Relaxed surfaces of Zr2AlZn3 (R-3m)

Miller indices refer to the conventional cell with roughly a = 5.2 Å, c = 12.8 Å. A slab's termination, or an adsorbate's site, needn't be the most stable one. Unless it was free, the lattice is the bulk crystal's, which may come from another functional.

A (0001) slab (2 Al, 6 Zn and 4 Zr atoms, net moment 1.3 μB), relaxed in RPBE with the first 6 atoms held:
12
Lattice="5.2686 0 0 -2.6343 4.5628 0 0 0 22.0807" pbc="T T F"
Zr 0 3.042 6.437
Al 0 0 6.599
Zr 2.634 1.521 7.339
Zn 0 1.521 8.955
Zn -1.317 3.802 8.955
Zn 1.317 3.802 8.955
Zr 2.634 1.521 10.662
Al 0 3.042 11.121
Zr 0 0 11.739
Zn 2.634 0.003 13.29
Zn 1.319 2.28 13.29
Zn 3.949 2.28 13.29

A (0001) slab (2 Al, 6 Zn and 4 Zr atoms, net moment 1.2 μB), relaxed in RPBE with the first 6 atoms held:
12
Lattice="5.2686 0 0 -2.6343 4.5628 0 0 0 22.0807" pbc="T T F"
Zn 2.634 0.006 6.305
Zn 1.322 2.278 6.305
Zn 3.946 2.278 6.305
Zr 0 0 7.92
Al 0 3.042 8.438
Zr 2.634 1.521 8.955
Zn 0 1.506 10.643
Zn -1.33 3.81 10.643
Zn 1.33 3.81 10.643
Zr 2.634 1.521 12.253
Al 0 0 13.005
Zr 0 3.042 13.153

A (0001) slab with C added as an adsorbate (2 Al, 1 C, 6 Zn and 4 Zr atoms, net moment 1.3 μB), relaxed in RPBE with the first 6 atoms held:
13
Lattice="5.2686 0 0 -2.6343 4.5628 0 0 0 22.0807" pbc="T T F"
Zn 2.634 0.006 6.305
Zn 1.322 2.278 6.305
Zn 3.946 2.278 6.305
Zr 0 0 7.92
Al 0 3.042 8.438
Zr 2.634 1.521 8.955
Zn -1.335 3.799 10.617
Zn -0.032 1.501 10.657
Zn 1.315 3.786 10.674
Zr 2.616 1.51 12.274
Al 0.016 0.062 12.995
Zr -0.069 3.019 13.397
C 3.162 2.83 13.789
